Relaxed surfaces of MgHf2N3 (Pnma)

Miller indices refer to the conventional cell with roughly a = 6.3 Å, b = 4.5 Å, c = 9.5 Å. A slab's termination, or an adsorbate's site, needn't be the most stable one. Unless it was free, the lattice is the bulk crystal's, which may come from another functional.

A (010) slab with H added as an adsorbate (HHf16Mg8N24), relaxed in RPBE with the first 24 atoms held:
49
Lattice="6.4106 0 0 0 9.6 0 0 0 21.7921" pbc="T T F"
N 0.849 0.85 6.195
N 3.986 0.822 6.235
N 0.78 3.978 6.235
N 4.054 3.95 6.195
Mg 2.411 5.596 6.287
Hf 5.595 5.636 6.346
N 0.789 7.203 6.261
N 3.994 7.197 6.261
Hf 2.39 8.764 6.346
Mg 5.616 8.804 6.287
Hf 2.407 2.417 6.372
Hf 5.613 2.383 6.372
Mg 0.759 0.762 8.518
N 2.416 2.41 8.466
N 5.621 2.39 8.466
Mg 3.964 4.038 8.518
N 2.379 5.618 8.548
N 5.595 5.585 8.454
Hf 0.79 7.223 8.542
Hf 3.995 7.177 8.542
N 2.39 8.815 8.454
N 5.584 8.782 8.548
Hf 4.035 0.761 8.553
Hf 0.83 4.039 8.553
N 0.828 0.821 10.747
N 4.032 3.978 10.745
Hf 5.572 5.557 10.735
Hf 2.388 8.868 10.747
N 4 0.812 10.817
Hf 5.595 2.35 10.776
Hf 2.424 2.415 10.786
N 0.806 4.001 10.839
Mg 2.44 5.569 10.783
N 0.787 7.207 10.821
N 3.989 7.195 10.824
Mg 5.63 8.855 10.803
Hf 0.795 7.233 12.913
Hf 4.004 7.193 12.927
Mg 0.79 0.796 13.05
N 2.402 2.423 13.001
N 5.631 2.414 13.015
Hf 0.807 3.976 12.951
Mg 3.992 4.015 13.037
N 5.623 5.628 13.048
N 2.415 8.767 13.033
N 2.348 5.652 13.089
N 5.561 8.742 13.068
Hf 4.018 0.854 13.223
H 3.992 0.885 15.13

A (010) slab with H added as an adsorbate (HHf16Mg8N24), relaxed in RPBE with the first 24 atoms held:
49
Lattice="6.4106 0 0 0 9.6 0 0 0 21.7921" pbc="T T F"
N 0.849 0.85 6.195
N 3.986 0.822 6.235
N 0.78 3.978 6.235
N 4.054 3.95 6.195
Mg 2.411 5.596 6.287
Hf 5.595 5.636 6.346
N 0.789 7.203 6.261
N 3.994 7.197 6.261
Hf 2.39 8.764 6.346
Mg 5.616 8.804 6.287
Hf 2.407 2.417 6.372
Hf 5.613 2.383 6.372
Mg 0.759 0.762 8.518
N 2.416 2.41 8.466
N 5.621 2.39 8.466
Mg 3.964 4.038 8.518
N 2.379 5.618 8.548
N 5.595 5.585 8.454
Hf 0.79 7.223 8.542
Hf 3.995 7.177 8.542
N 2.39 8.815 8.454
N 5.584 8.782 8.548
Hf 4.035 0.761 8.553
Hf 0.83 4.039 8.553
N 0.828 0.824 10.743
N 4.039 3.978 10.738
N 4.005 0.797 10.836
Hf 2.412 2.432 10.758
Hf 5.609 2.383 10.752
N 0.811 4.01 10.839
Mg 2.425 5.594 10.802
Hf 5.617 5.603 10.759
N 0.781 7.207 10.785
N 3.99 7.194 10.829
Hf 2.333 8.809 10.759
Mg 5.664 8.809 10.807
Hf 4.029 0.826 12.945
Hf 4.005 7.181 12.934
Mg 0.786 0.799 13.024
N 2.412 2.405 13.016
N 5.622 2.405 13.021
Hf 0.819 3.973 12.959
Mg 3.996 4.012 13.006
N 5.626 5.625 13.031
N 2.426 8.775 13.033
N 2.356 5.643 13.079
N 5.529 8.772 13.071
Hf 0.805 7.222 13.25
H 0.758 7.251 15.156
